Relaxed structures: P-4m2 AlInP2(112) [zincblende (110)] on F-43m AlAs(110)

1 cell of AlInP2(112) on 2 of AlAs(110), with [1-10] along [001]; the film is strained by +0.2% and −0.1% in the plane and +0.0% along its normal. The learned potential PET-MAD placed the film on the substrate, for up to three pairs of terminations. DFT then relaxed up to 6 Å on each side of the interface, with the rest of the substrate held and the rest of the film rigid, and the same atoms of each slab alone.

The interface (27 Al, 18 As, 9 In and 18 P atoms), relaxed in r2SCAN+rVV10:
72
Lattice="0 5.6672 0 -8.0146 0 0 0 0 48" pbc="T T F"
As -6.015 4.08 6.748
As -2.008 4.08 6.748
Al -4.011 5.238 7.427
Al -0.003 5.238 7.427
Al -6.01 2.849 8.87
Al -2.003 2.849 8.87
As -4.008 1.425 8.983
As -0.001 1.425 8.983
As -6.01 4.222 10.947
As -2.003 4.222 10.947
Al -8.013 5.653 10.986
Al -4.006 5.653 10.986
As -4.007 1.417 12.969
As 0 1.417 12.969
Al -6.011 2.834 12.969
Al -2.004 2.834 12.969
Al -4.007 0 14.973
Al 0 0 14.973
As -6.011 4.25 14.973
As -2.004 4.25 14.973
As -4.007 1.417 16.976
As 0 1.417 16.976
Al -6.011 2.834 16.976
Al -2.004 2.834 16.976
Al -8.013 0.004 18.981
As -6.013 4.25 18.966
As -2.004 4.259 18.971
Al -4.01 5.665 18.972
As -4.005 1.413 20.974
As -0.008 1.422 20.988
Al -6.01 2.834 20.958
Al -2.009 2.829 20.953
As -6.015 4.329 22.895
As -2.002 4.188 22.985
Al -3.964 5.666 22.976
Al -0.045 5.656 22.978
P -3.923 1.379 24.892
P -0.107 1.246 24.984
In -6.064 2.74 24.95
Al -1.974 2.731 24.968
P -1.924 4.15 26.871
In -4.031 5.559 26.938
Al -0.011 5.557 26.946
P -6.126 4.136 27.059
P -7.95 1.31 28.857
P -4.127 1.304 29.041
Al -6.036 2.721 28.96
In -2.033 2.724 28.957
P -5.95 4.135 30.865
P -2.131 4.146 31.042
Al -4.043 5.561 30.95
In -0.028 5.556 30.958
P -3.958 1.301 32.871
P -0.138 1.313 33.047
In -6.05 2.722 32.963
Al -2.051 2.728 32.955
P -1.965 4.135 34.876
In -4.057 5.556 34.969
Al -0.058 5.561 34.961
P -6.16 4.146 35.053
P -7.979 1.266 36.906
Al -6.078 2.712 36.941
In -2.052 2.699 36.94
P -4.16 1.291 37.078
P -5.991 4.152 38.856
Al -4.069 5.547 39.031
P -2.166 4.125 39.051
In -0.078 5.558 39.078
Al -2.11 2.304 40.524
In -6.053 2.336 40.566
P -3.979 1.051 41.088
P -0.177 1.248 41.252

The strained slab of P-4m2 AlInP2(112) [zincblende (110)] alone (9 Al, 9 In and 18 P atoms), relaxed in r2SCAN+rVV10:
36
Lattice="0 5.6672 0 -8.0146 0 0 0 0 30.24" pbc="T T F"
P -3.912 1.253 6.816
P -0.135 1.048 6.976
In -6.065 2.333 7.481
Al -1.991 2.313 7.567
P -1.931 4.138 9.031
In -4.028 5.562 8.983
Al -0.022 5.562 9.042
P -6.126 4.149 9.209
P -7.949 1.292 11.007
Al -6.032 2.714 11.126
In -2.044 2.701 11.138
P -4.133 1.267 11.161
P -5.95 4.135 13.026
Al -4.043 5.561 13.11
In -0.028 5.556 13.118
P -2.131 4.146 13.202
P -3.958 1.301 15.031
In -6.05 2.722 15.123
Al -2.051 2.728 15.115
P -0.138 1.313 15.208
P -1.965 4.135 17.036
In -4.057 5.556 17.129
Al -0.058 5.561 17.121
P -6.16 4.146 17.213
P -7.979 1.266 19.066
Al -6.078 2.712 19.101
In -2.052 2.699 19.1
P -4.16 1.291 19.238
P -5.991 4.152 21.016
P -2.166 4.125 21.211
Al -4.069 5.547 21.191
In -0.078 5.558 21.238
In -6.053 2.336 22.726
Al -2.11 2.304 22.684
P -3.979 1.051 23.249
P -0.177 1.248 23.412
